Relaxed structures from a DFT study of the 180° domain wall on (11-20) in R3c LiNb0.864Ta0.136O3

They can include metastable forms and reference structures, such as a clean host or a free molecule. Learned potentials proposed many of the starting structures, and made any amorphous part.

The alloy with the wall at one place (Li44Nb38O132Ta6), relaxed in r2SCAN+rVV10:
220
Lattice="9.218 2.9538 -0.0007 -9.218 5.9076 0.0014 4.6054 1.4787 28.1072" pbc="T T T"
O -1.554 2.26 0.295
O 3.052 4.899 0.337
O -6.172 5.218 0.294
O -1.556 7.842 0.341
O 3.15 2.048 0.63
O -1.461 4.998 0.631
Nb 4.102 3.554 1.248
Nb -2.798 3.538 1.296
Li 0.19 3.57 1.306
Li 7.055 3.587 1.294
Nb -7.407 6.485 1.297
Li -4.426 6.525 1.325
Ta -0.483 6.499 1.257
Li 2.477 6.54 1.294
O 5.474 4.987 1.947
O 0.85 7.939 1.947
O 5.449 2.273 2.207
O 0.835 5.231 2.207
O 0.877 1.934 2.264
O -3.735 4.885 2.26
O -1.423 3.399 2.83
O -6.033 6.343 2.825
O 3.184 3.758 2.925
O -1.427 6.714 2.934
O 7.78 3.512 3.164
O 3.17 6.459 3.162
Nb -0.523 2.044 3.822
Li 2.506 2.076 3.82
Nb -5.131 4.987 3.84
Li -2.119 5.041 3.821
Nb 1.779 4.997 3.841
Li 4.783 4.992 3.837
Nb -2.835 7.944 3.829
Li 0.152 7.942 3.843
O 0.884 3.491 4.503
O -3.73 6.444 4.504
O 0.874 0.772 4.734
O -3.732 3.733 4.738
O 5.511 3.39 4.833
O 0.898 6.344 4.834
O 3.196 4.879 5.398
O -1.407 7.834 5.404
O -1.425 2.266 5.474
O -6.03 5.211 5.477
O 3.19 2.016 5.726
O -1.428 4.968 5.729
Nb 1.769 0.589 6.386
Ta -2.808 3.534 6.392
Li 0.188 3.539 6.397
Nb 4.084 3.541 6.385
Li 7.067 3.533 6.377
Li -4.44 6.491 6.393
Nb -0.531 6.496 6.391
Li 2.465 6.492 6.383
O 5.497 4.968 7.048
O 0.89 7.926 7.052
O 5.498 2.245 7.295
O 0.89 5.204 7.293
O 0.889 1.922 7.377
O -3.722 4.871 7.387
O -1.421 3.389 7.948
O 3.191 3.726 8.033
O -6.025 6.35 7.955
O -1.416 6.678 8.037
O 7.804 3.492 8.275
O 3.195 6.45 8.279
Li 2.468 2.063 8.937
Nb 6.376 2.06 8.949
Nb -5.132 5.009 8.926
Nb 1.77 5.01 8.947
Li 4.779 5.016 8.945
Nb -0.532 2.044 8.956
Li -2.134 5.013 8.951
Li 0.172 7.975 8.953
O 0.877 3.497 9.609
O -3.726 6.45 9.616
O 5.499 3.404 9.928
O 10.1 3.745 9.856
O 0.895 6.357 9.927
O 5.496 6.694 9.865
O 3.202 4.871 10.495
O -1.409 7.828 10.494
O 7.783 5.2 10.596
O 3.174 8.165 10.595
O 3.174 2.014 10.836
O -1.418 4.969 10.834
Nb 4.076 3.53 11.503
Li 7.066 3.509 11.503
Li 0.181 3.567 11.506
Li -4.395 6.515 11.514
Nb -0.531 6.489 11.497
Li 2.456 6.462 11.493
Nb 6.392 6.479 11.512
Ta 1.818 9.417 11.498
O 5.468 4.988 12.167
O 0.865 7.933 12.16
O 5.485 2.284 12.402
O 0.881 5.231 12.405
O 0.876 1.914 12.509
O -3.733 4.881 12.508
O -1.433 3.412 13.065
O 3.146 3.756 13.124
O -6.049 6.364 13.066
O -1.466 6.707 13.122
O 7.765 3.509 13.381
O 3.158 6.465 13.383
Li 2.525 2.105 14.011
Ta 8.753 5.003 14.014
Li -2.106 5.055 14.001
Li 4.744 5.06 14.034
Li 0.141 8.008 14.03
Nb 4.119 7.953 14.042
Nb 6.406 2.085 14.083
Nb 1.779 5.043 14.086
O 0.838 3.523 14.703
O -3.773 6.485 14.699
O 5.347 3.423 14.997
O 9.949 3.738 15.04
O 0.736 6.374 14.998
O 5.336 6.695 15.04
O 3.068 4.856 15.63
O -1.543 7.814 15.628
O 7.683 5.185 15.66
O 3.061 8.133 15.67
O 2.969 2.116 15.958
O -1.648 5.074 15.952
Li 8.267 3.545 16.627
Nb 4.302 3.611 16.634
Li -3.293 6.5 16.644
Li 3.673 6.497 16.628
Nb 6.646 6.519 16.571
Nb 2.018 9.484 16.582
Li 1.314 3.553 16.656
Nb -0.314 6.562 16.655
O 5.256 5.091 17.287
O 0.647 8.045 17.292
O 9.885 4.85 17.541
O 5.271 7.801 17.54
O 5.242 2.236 17.597
O 0.625 5.188 17.589
O 2.923 3.725 18.154
O -1.685 6.682 18.154
O 7.537 6.321 18.258
O 2.929 9.272 18.262
O 7.553 3.62 18.501
O 2.943 6.57 18.499
Li 3.592 2.089 19.149
Ta 6.602 2.132 19.162
Li -0.99 5.042 19.154
Nb 2.019 5.081 19.164
Li 5.963 5.095 19.169
Nb 8.946 5.066 19.163
Li 1.351 8.041 19.174
Nb 4.343 8.025 19.158
O 0.619 3.629 19.828
O -3.978 6.588 19.828
O 5.24 3.393 20.061
O 0.625 6.349 20.064
O 9.83 3.729 20.173
O 5.216 6.684 20.172
O 7.525 5.195 20.74
O 2.919 8.152 20.739
O 2.925 4.864 20.797
O -1.682 7.814 20.799
O 2.924 2.148 21.046
O -1.685 5.098 21.05
Li 1.334 3.586 21.721
Nb 4.337 3.586 21.73
Li 8.255 3.577 21.708
Li -3.255 6.537 21.733
Li 3.654 6.539 21.707
Nb 6.65 6.541 21.718
Nb -0.277 6.554 21.721
Nb 2.042 9.494 21.718
O 5.225 5.1 22.387
O 0.621 8.059 22.39
O 9.842 4.869 22.636
O 5.229 7.82 22.636
O 5.218 2.241 22.697
O 0.609 5.201 22.703
O 2.91 3.73 23.262
O -1.702 6.687 23.266
O 7.537 6.35 23.378
O 2.93 9.306 23.378
O 7.539 3.633 23.601
O 2.926 6.584 23.603
Li 3.651 2.132 24.267
Nb 6.643 2.134 24.279
Li 5.925 5.04 24.287
Li -0.97 5.09 24.267
Nb 2.026 5.083 24.262
Nb 8.946 5.079 24.276
Li 1.318 8.002 24.292
Nb 4.335 8.038 24.276
O 0.639 3.616 24.942
O -3.968 6.568 24.944
O 5.237 3.359 25.17
O 0.628 6.318 25.179
O 9.844 3.729 25.284
O 5.231 6.68 25.278
O 7.544 5.189 25.847
O 2.929 8.141 25.846
O 2.974 4.84 25.892
O -1.636 7.805 25.897
O 12.178 5.089 26.161
O 7.555 8.045 26.157
Li 1.333 3.533 26.81
Li 8.237 3.553 26.788
Li -3.249 6.492 26.815
Li 3.621 6.503 26.792
Nb 6.604 6.541 26.805
Nb 2.006 9.495 26.821
Ta 4.294 3.573 26.852
Nb -0.294 6.523 26.858
O 5.269 5.079 27.471
O 0.659 8.026 27.479
O 5.37 2.237 27.769
O 9.981 4.857 27.811
O 0.757 5.176 27.765
O 5.366 7.818 27.811

The alloy with the wall at one place (Li44Nb38O132Ta6), relaxed in r2SCAN+rVV10:
220
Lattice="9.218 2.9538 -0.0007 -9.218 5.9076 0.0012 4.6055 1.4781 28.106" pbc="T T T"
O -1.567 2.257 0.296
O 3.047 4.89 0.349
O -6.185 5.214 0.296
O -1.572 7.851 0.341
O 3.138 2.042 0.625
O -1.472 5 0.626
Nb -0.517 6.494 1.235
Nb -2.831 3.525 1.292
Nb 4.1 3.519 1.265
Li 0.173 3.567 1.32
Li 7.047 3.586 1.298
Nb -7.431 6.47 1.296
Li -4.433 6.52 1.325
Li 2.456 6.536 1.303
O 5.461 4.984 1.956
O 0.845 7.937 1.96
O 5.439 2.274 2.214
O 0.826 5.226 2.213
O 0.867 1.93 2.26
O -3.743 4.885 2.256
O -1.431 3.393 2.82
O -6.043 6.346 2.822
O 3.17 3.755 2.931
O -1.443 6.713 2.93
O 7.76 3.502 3.173
O 3.162 6.459 3.171
Nb -0.533 2.049 3.828
Li 2.476 2.072 3.817
Nb -5.142 5.004 3.837
Li -2.135 5.024 3.816
Nb 1.766 5 3.833
Li 4.765 4.986 3.842
Ta -2.811 7.945 3.843
Li 0.171 7.94 3.84
O 0.87 3.491 4.501
O -3.741 6.438 4.498
O 0.868 0.77 4.731
O -3.736 3.723 4.73
O 5.495 3.385 4.849
O 0.885 6.346 4.843
O 3.184 4.879 5.407
O -1.43 7.826 5.404
O -1.43 2.256 5.468
O -6.045 5.206 5.473
O 3.175 2.017 5.716
O -1.426 4.973 5.718
Nb 1.756 0.581 6.392
Nb -2.851 3.532 6.391
Li 0.153 3.537 6.398
Nb 4.068 3.53 6.371
Li 7.056 3.54 6.381
Li -4.46 6.489 6.389
Nb -0.535 6.475 6.39
Li 2.452 6.487 6.383
O 5.485 4.973 7.058
O 0.869 7.93 7.058
O 5.479 2.25 7.311
O 0.872 5.214 7.308
O 0.88 1.927 7.37
O -3.725 4.881 7.369
O -1.418 3.392 7.933
O -6.028 6.346 7.933
O 3.175 3.725 8.038
O -1.437 6.677 8.046
O 7.779 3.49 8.27
O 3.175 6.445 8.266
Nb -0.548 2.041 8.939
Li 2.461 2.032 8.938
Nb -5.154 4.994 8.937
Li -2.157 4.98 8.939
Li 4.78 5.031 8.947
Nb -2.836 7.937 8.943
Nb 1.78 4.982 8.955
Li 0.182 7.981 8.958
O 0.851 3.501 9.61
O -3.753 6.457 9.614
O 10.084 3.752 9.843
O 5.479 6.71 9.845
O 5.476 3.394 9.954
O 0.871 6.345 9.951
O 3.168 4.887 10.506
O -1.436 7.843 10.514
O 7.741 5.224 10.563
O 3.136 8.177 10.563
O 3.149 2.027 10.822
O -1.461 4.984 10.826
Li 2.477 6.523 11.445
Ta 4.128 3.523 11.468
Li 0.126 3.58 11.48
Li 7.121 3.57 11.456
Nb 11.004 3.556 11.517
Li -4.483 6.527 11.48
Nb -0.506 6.481 11.474
Nb 6.388 6.508 11.528
O 5.434 4.996 12.145
O 0.837 7.956 12.141
O 0.73 1.937 12.436
O -3.881 4.886 12.442
O 5.333 2.26 12.476
O 0.727 5.217 12.484
O -1.549 3.373 13.066
O 3.063 3.703 13.105
O -6.153 6.328 13.072
O -1.551 6.659 13.113
O 7.56 3.59 13.408
O 2.965 6.548 13.401
Nb 2.012 5.035 14.016
Nb -2.613 7.995 14.032
Li 3.661 2.064 14.073
Li -0.95 5.013 14.064
Li 5.91 5.02 14.104
Nb 8.904 5.066 14.076
Li 1.279 7.975 14.088
Ta 4.273 8.02 14.078
O 0.64 3.606 14.724
O -3.968 6.561 14.726
O 5.258 3.364 14.989
O 9.837 3.703 15.035
O 0.657 6.322 14.984
O 5.234 6.659 15.043
O 7.53 5.193 15.601
O 2.925 8.147 15.598
O 2.918 4.839 15.698
O -1.686 7.791 15.706
O 2.929 2.131 15.937
O -1.666 5.085 15.937
Li 1.345 3.609 16.609
Nb 4.325 3.601 16.623
Li 8.216 3.56 16.593
Nb 11.236 3.602 16.606
Li 3.61 6.508 16.607
Li -3.277 6.564 16.606
Nb -0.278 6.555 16.601
Nb 6.626 6.555 16.592
O 5.222 5.106 17.279
O 0.613 8.058 17.277
O 9.835 4.867 17.504
O 5.231 7.826 17.508
O 5.204 2.246 17.611
O 0.604 5.203 17.615
O 2.902 3.722 18.171
O 7.519 6.332 18.246
O -1.703 6.665 18.174
O 2.91 9.291 18.246
O 7.526 3.622 18.495
O 2.916 6.583 18.504
Li 3.632 2.107 19.149
Li -0.998 5.055 19.154
Ta 1.992 5.065 19.161
Li 5.941 5.06 19.16
Nb 8.938 5.053 19.157
Nb -2.583 8.006 19.157
Li 1.331 8.009 19.169
Nb 4.333 8.003 19.159
O 0.611 3.623 19.821
O -4.006 6.575 19.825
O 5.222 3.394 20.071
O 9.824 3.724 20.15
O 0.611 6.334 20.077
O 5.218 6.674 20.153
O 7.522 5.198 20.728
O 2.911 8.15 20.73
O 2.914 4.859 20.812
O -1.693 7.823 20.803
O -1.701 5.098 21.048
O 2.916 2.143 21.051
Li 1.337 3.58 21.726
Nb 4.326 3.6 21.708
Li 8.238 3.58 21.718
Li -3.284 6.534 21.721
Nb -0.289 6.542 21.741
Li 3.625 6.53 21.713
Nb 6.642 6.537 21.718
Nb 2.038 9.49 21.719
O 5.22 5.104 22.387
O 0.614 8.056 22.383
O 9.829 4.862 22.626
O 5.214 7.811 22.631
O 5.213 2.246 22.708
O 0.602 5.191 22.705
O 2.898 3.723 23.272
O -1.708 6.683 23.259
O 7.53 6.349 23.374
O 2.922 9.3 23.373
O 7.531 3.633 23.607
O 2.915 6.58 23.61
Li 3.622 2.127 24.257
Ta 6.595 2.129 24.265
Li 5.92 5.041 24.291
Li -0.983 5.086 24.274
Nb 2.018 5.068 24.268
Nb 8.93 5.066 24.266
Li 1.312 7.99 24.288
Nb 4.327 8.017 24.279
O 0.626 3.607 24.937
O -3.971 6.565 24.934
O 5.236 3.356 25.176
O 0.617 6.31 25.179
O 9.836 3.722 25.279
O 5.223 6.678 25.282
O 7.536 5.184 25.849
O 2.925 8.143 25.846
O 2.966 4.837 25.897
O -1.651 7.792 25.89
O 12.168 5.088 26.155
O 7.544 8.032 26.161
Li 1.303 3.535 26.808
Li 8.21 3.541 26.779
Li -3.259 6.483 26.811
Nb -0.319 6.537 26.845
Li 3.627 6.502 26.782
Nb 6.614 6.527 26.829
Nb 1.987 9.499 26.812
Ta 4.279 3.57 26.86
O 5.257 5.075 27.474
O 0.65 8.026 27.478
O 5.353 2.226 27.765
O 9.971 4.856 27.81
O 0.742 5.178 27.765
O 5.356 7.814 27.818

The alloy with the wall at one place (Li44Nb38O132Ta6), relaxed in r2SCAN+rVV10:
220
Lattice="9.218 2.9538 0 -9.218 5.9076 0 4.6028 1.4797 28.1064" pbc="T T T"
O -1.568 2.256 0.296
O 3.052 4.888 0.346
O -6.186 5.214 0.299
O -1.566 7.848 0.339
O 3.137 2.039 0.623
O -1.472 4.997 0.625
Nb -0.511 6.487 1.238
Nb -2.832 3.523 1.29
Nb 4.103 3.512 1.268
Li 0.181 3.566 1.319
Li 7.049 3.582 1.296
Nb -7.432 6.467 1.29
Li -4.427 6.518 1.324
Li 2.459 6.531 1.304
O 5.46 4.985 1.956
O 0.844 7.939 1.96
O 5.444 2.273 2.208
O 0.831 5.226 2.209
O 0.864 1.927 2.266
O -3.745 4.883 2.261
O -1.434 3.392 2.824
O -6.046 6.348 2.826
O 3.166 3.751 2.923
O -1.449 6.71 2.922
O 7.762 3.506 3.17
O 3.165 6.463 3.169
Nb -0.531 2.05 3.825
Li 2.468 2.072 3.815
Nb -5.145 5.008 3.836
Li -2.141 5.025 3.811
Nb 1.769 5.001 3.839
Li 4.754 4.989 3.843
Ta -2.807 7.945 3.844
Li 0.166 7.944 3.845
O 0.865 3.494 4.503
O -3.746 6.442 4.499
O 0.864 0.777 4.742
O -3.742 3.729 4.738
O 5.495 3.394 4.835
O 0.888 6.354 4.831
O 3.191 4.875 5.387
O -1.424 7.825 5.383
O -1.435 2.257 5.478
O -6.051 5.206 5.481
O 3.166 2.014 5.711
O -1.438 4.969 5.708
Nb -2.84 3.514 6.383
Li 0.173 3.546 6.4
Nb 4.077 3.513 6.364
Li 7.052 3.513 6.38
Nb -7.454 6.473 6.395
Li -4.436 6.506 6.393
Nb -0.537 6.461 6.389
Li 2.444 6.465 6.372
O 5.47 4.986 7.056
O 0.85 7.939 7.056
O 5.473 2.273 7.297
O 0.86 5.229 7.291
O 0.87 1.918 7.394
O -3.736 4.875 7.386
O -1.438 3.411 7.952
O 3.14 3.753 8.005
O -6.048 6.362 7.951
O -1.474 6.7 8.008
O 7.759 3.509 8.263
O 3.148 6.463 8.255
Nb -0.526 2.047 8.925
Li 2.48 2.091 8.886
Nb -5.116 4.99 8.908
Li -2.131 5.043 8.901
Li 4.747 5.049 8.919
Li 0.127 8.008 8.924
Nb 6.384 2.065 8.974
Nb 1.792 5.007 8.964
O 0.835 3.519 9.591
O -3.776 6.475 9.596
O 5.341 3.413 9.884
O 9.954 3.738 9.921
O 0.742 6.364 9.877
O 5.339 6.694 9.913
O 3.068 4.856 10.511
O -1.537 7.809 10.507
O 7.664 5.178 10.557
O 3.058 8.129 10.552
O 2.966 2.118 10.846
O -1.651 5.068 10.848
Li 1.278 3.545 11.543
Li 8.253 3.533 11.52
Nb -2.618 3.577 11.482
Ta 4.281 3.588 11.517
Nb -7.216 6.516 11.454
Nb -0.309 6.545 11.507
Li 3.663 6.491 11.509
Li -3.308 6.495 11.552
O 5.25 5.084 12.167
O 0.644 8.038 12.168
O 0.659 1.885 12.428
O -3.955 4.837 12.428
O 5.235 2.228 12.481
O 0.622 5.183 12.478
O 2.925 3.721 13.035
O -1.684 6.677 13.041
O -1.681 3.359 13.145
O -6.289 6.307 13.143
O 7.546 3.608 13.389
O 2.944 6.565 13.385
Li 3.626 2.083 14.046
Li -0.998 5.038 14.029
Nb 2.015 5.073 14.048
Nb -2.6 8.023 14.042
Li 1.314 8.042 14.05
Li 5.935 5.081 14.054
Nb 8.94 5.067 14.051
Ta 4.302 8.025 14.058
O 0.619 3.625 14.715
O -3.994 6.581 14.715
O 0.623 6.348 14.946
O 5.223 3.392 14.956
O 9.818 3.72 15.055
O 5.212 6.679 15.06
O 7.521 5.187 15.622
O 2.915 8.143 15.615
O 2.911 4.861 15.684
O -1.695 7.807 15.692
O 2.914 2.144 15.936
O -1.682 5.097 15.934
Li 1.339 3.58 16.606
Nb 4.335 3.584 16.618
Li 8.238 3.574 16.594
Li -3.282 6.538 16.596
Nb -0.278 6.543 16.598
Li 3.64 6.527 16.612
Nb 6.638 6.536 16.589
Nb 2.03 9.494 16.605
O 5.214 5.104 17.273
O 0.606 8.053 17.268
O 9.831 4.866 17.514
O 5.225 7.827 17.517
O 5.214 2.241 17.591
O 0.613 5.203 17.593
O 2.906 3.73 18.158
O -1.697 6.671 18.164
O 7.516 6.339 18.254
O 2.907 9.299 18.255
O 7.522 3.624 18.496
O 2.913 6.588 18.505
Li 3.623 2.109 19.154
Li -1.006 5.056 19.159
Ta 1.997 5.065 19.16
Li 5.938 5.063 19.158
Nb 8.938 5.054 19.157
Nb -2.578 8.005 19.16
Li 1.328 8.011 19.167
Nb 4.335 8.004 19.158
O 0.615 3.628 19.816
O -4.002 6.581 19.821
O 5.219 3.391 20.064
O 0.608 6.331 20.07
O 9.822 3.725 20.154
O 5.216 6.674 20.157
O 7.52 5.198 20.732
O 2.909 8.15 20.734
O 2.92 4.86 20.806
O -1.687 7.824 20.8
O -1.702 5.1 21.049
O 2.915 2.145 21.05
Li 1.337 3.575 21.722
Nb 4.329 3.597 21.706
Li 8.245 3.584 21.719
Li -3.284 6.528 21.72
Nb -0.284 6.538 21.741
Li 3.63 6.531 21.712
Nb 6.642 6.536 21.719
Nb 2.038 9.489 21.718
O 5.22 5.101 22.387
O 0.616 8.052 22.384
O 9.828 4.861 22.626
O 5.213 7.811 22.631
O 5.218 2.243 22.704
O 0.607 5.187 22.702
O 2.902 3.722 23.27
O -1.704 6.683 23.257
O 7.53 6.349 23.375
O 2.922 9.301 23.374
O 7.532 3.632 23.606
O 2.916 6.578 23.609
Li 3.622 2.124 24.258
Ta 6.597 2.127 24.264
Li 5.923 5.042 24.291
Li -0.984 5.083 24.274
Nb 2.02 5.065 24.266
Nb 8.932 5.064 24.267
Li 1.315 7.991 24.289
Nb 4.328 8.015 24.28
O 0.628 3.607 24.936
O -3.969 6.565 24.932
O 5.237 3.355 25.175
O 0.618 6.309 25.178
O 9.837 3.722 25.279
O 5.224 6.677 25.282
O 7.537 5.183 25.847
O 2.925 8.142 25.844
O 2.967 4.837 25.897
O -1.65 7.791 25.89
O 12.169 5.088 26.154
O 7.545 8.033 26.161
Li 1.3 3.532 26.806
Li 8.214 3.542 26.779
Li -3.261 6.48 26.808
Nb -0.318 6.537 26.841
Li 3.63 6.503 26.781
Nb 6.618 6.526 26.833
Nb 1.99 9.498 26.815
Ta 4.278 3.57 26.857
O 5.259 5.074 27.474
O 0.651 8.024 27.477
O 5.351 2.226 27.765
O 9.973 4.854 27.806
O 0.741 5.178 27.765
O 5.357 7.812 27.814

The alloy with the wall at one place (Li44Nb38O132Ta6), relaxed in r2SCAN+rVV10:
220
Lattice="9.218 2.9538 0 -9.218 5.9076 0 4.6028 1.4797 28.1064" pbc="T T T"
O -1.554 2.26 0.296
O 3.06 4.893 0.347
O -6.172 5.218 0.296
O -1.559 7.854 0.339
O 3.149 2.045 0.623
O -1.461 5.002 0.624
Nb -0.505 6.497 1.234
Nb -2.821 3.53 1.289
Nb 4.112 3.521 1.263
Li 0.187 3.571 1.316
Li 7.057 3.588 1.295
Nb -7.421 6.474 1.292
Li -4.421 6.524 1.323
Li 2.466 6.538 1.302
O 5.473 4.988 1.955
O 0.857 7.941 1.957
O 5.452 2.276 2.21
O 0.84 5.229 2.209
O 0.876 1.932 2.26
O -3.734 4.887 2.256
O -1.423 3.398 2.822
O -6.034 6.351 2.824
O 3.183 3.758 2.928
O -1.43 6.715 2.927
O 7.772 3.507 3.171
O 3.174 6.464 3.17
Nb -0.525 2.057 3.826
Li 2.488 2.08 3.816
Nb -5.133 5.01 3.836
Li -2.123 5.031 3.817
Nb 1.778 5.004 3.832
Li 4.773 4.987 3.842
Li 0.178 7.94 3.837
Ta -2.799 7.95 3.841
O 0.884 3.491 4.497
O -3.727 6.439 4.495
O 0.875 0.77 4.731
O -3.729 3.725 4.733
O 5.508 3.389 4.842
O 0.9 6.35 4.836
O 3.198 4.88 5.4
O -1.415 7.827 5.397
O -1.414 2.261 5.473
O -6.029 5.212 5.479
O 3.184 2.013 5.718
O -1.417 4.969 5.722
Nb 1.762 0.584 6.385
Nb -2.843 3.534 6.388
Li 0.172 3.539 6.392
Nb 4.078 3.531 6.372
Li 7.072 3.541 6.382
Li -4.439 6.491 6.382
Nb -0.523 6.477 6.39
Li 2.47 6.488 6.382
O 5.502 4.971 7.055
O 0.885 7.93 7.055
O 5.496 2.245 7.3
O 0.889 5.209 7.296
O 0.885 1.922 7.377
O -3.717 4.875 7.378
O -1.414 3.396 7.954
O 3.194 3.727 8.027
O -6.026 6.354 7.953
O -1.42 6.68 8.034
O 7.8 3.496 8.279
O 3.197 6.451 8.271
Nb -0.534 2.056 8.943
Li 2.477 2.063 8.947
Nb 6.383 2.05 8.944
Nb -5.15 5.015 8.939
Li -2.137 5.012 8.941
Li 4.762 5.014 8.94
Nb 1.779 5.007 8.957
Li 0.17 7.97 8.957
O 0.88 3.494 9.61
O -3.724 6.446 9.611
O 5.497 3.401 9.936
O 10.106 3.74 9.857
O 0.893 6.355 9.926
O 5.499 6.691 9.858
O 3.203 4.87 10.486
O -1.404 7.825 10.492
O 7.788 5.202 10.601
O 3.182 8.153 10.595
O 3.188 2.011 10.832
O -1.426 4.966 10.833
Ta 4.107 3.522 11.49
Li 7.1 3.505 11.494
Li 0.191 3.561 11.512
Li -4.433 6.513 11.508
Nb -0.529 6.479 11.5
Li 2.466 6.462 11.497
Nb 6.395 6.474 11.495
Nb 1.79 9.434 11.504
O 5.465 4.984 12.161
O 0.865 7.941 12.16
O 5.481 2.287 12.405
O 0.875 5.236 12.401
O 0.876 1.921 12.506
O -3.732 4.873 12.51
O -1.433 3.409 13.072
O 3.146 3.755 13.118
O -6.041 6.364 13.067
O -1.465 6.713 13.12
O 7.765 3.512 13.382
O 3.161 6.464 13.379
Li 2.505 2.097 14.002
Nb 8.725 5.004 14.032
Li -2.088 5.056 14.005
Li 4.749 5.056 14.045
Li 0.15 8.013 14.026
Ta 4.133 7.958 14.03
Nb 6.397 2.087 14.098
Nb 1.812 5.017 14.068
O 0.844 3.526 14.701
O -3.77 6.475 14.701
O 5.348 3.417 15
O 9.95 3.738 15.043
O 0.746 6.371 14.991
O 5.346 6.694 15.038
O 3.073 4.859 15.628
O -1.541 7.809 15.627
O 7.675 5.178 15.672
O 3.074 8.133 15.666
O 2.966 2.118 15.955
O -1.637 5.071 15.955
Li 1.321 3.546 16.646
Li 8.283 3.539 16.625
Li 3.661 6.496 16.634
Nb 6.634 6.528 16.579
Nb -0.287 6.553 16.618
Nb 2.029 9.478 16.572
Nb 4.295 3.609 16.66
Li -3.283 6.504 16.657
O 5.263 5.091 17.292
O 0.647 8.04 17.286
O 9.885 4.847 17.542
O 5.279 7.801 17.541
O 5.237 2.233 17.59
O 0.638 5.186 17.595
O -1.68 6.676 18.148
O 2.926 3.731 18.156
O 7.544 6.32 18.261
O 2.928 9.271 18.26
O 7.557 3.615 18.496
O 2.945 6.573 18.505
Li 3.62 2.084 19.15
Li -1.012 5.048 19.151
Ta 1.991 5.09 19.17
Li 5.964 5.087 19.172
Nb 8.954 5.069 19.161
Nb -2.577 8.026 19.154
Li 1.352 8.043 19.17
Nb 4.339 8.022 19.16
O 0.636 3.63 19.83
O -3.985 6.583 19.827
O 5.241 3.398 20.062
O 0.629 6.339 20.066
O 9.83 3.729 20.172
O 5.221 6.683 20.174
O 7.53 5.196 20.738
O 2.921 8.147 20.742
O 2.933 4.857 20.804
O -1.676 7.819 20.791
O 2.933 2.143 21.049
O -1.684 5.099 21.045
Li 1.354 3.579 21.729
Nb 4.34 3.602 21.707
Li 8.259 3.584 21.713
Li -3.269 6.534 21.719
Nb -0.279 6.544 21.746
Li 3.648 6.533 21.709
Nb 6.651 6.54 21.714
Nb 2.047 9.493 21.717
O 5.23 5.102 22.391
O 0.624 8.053 22.387
O 9.845 4.867 22.633
O 5.23 7.819 22.637
O 5.229 2.247 22.702
O 0.618 5.193 22.699
O 2.913 3.726 23.267
O -1.693 6.686 23.254
O 7.538 6.352 23.377
O 2.93 9.304 23.378
O 7.545 3.634 23.605
O 2.929 6.582 23.608
Li 3.629 2.129 24.256
Ta 6.606 2.135 24.265
Li 5.932 5.049 24.291
Li -0.975 5.086 24.275
Nb 2.032 5.072 24.267
Nb 8.938 5.073 24.265
Li 1.324 7.997 24.29
Nb 4.338 8.023 24.279
O 0.638 3.613 24.936
O -3.958 6.571 24.933
O 5.25 3.36 25.173
O 0.63 6.313 25.177
O 9.846 3.728 25.281
O 5.233 6.683 25.284
O 7.546 5.187 25.849
O 2.935 8.146 25.847
O 2.98 4.84 25.895
O -1.638 7.795 25.887
O 12.18 5.092 26.154
O 7.556 8.037 26.16
Li 1.312 3.537 26.805
Li 8.222 3.545 26.777
Li -3.249 6.484 26.808
Nb -0.308 6.541 26.843
Li 3.64 6.506 26.78
Nb 6.625 6.531 26.829
Nb 1.997 9.503 26.808
Ta 4.29 3.573 26.859
O 5.269 5.078 27.473
O 0.662 8.029 27.477
O 5.365 2.229 27.762
O 9.984 4.861 27.809
O 0.754 5.181 27.762
O 5.368 7.817 27.816
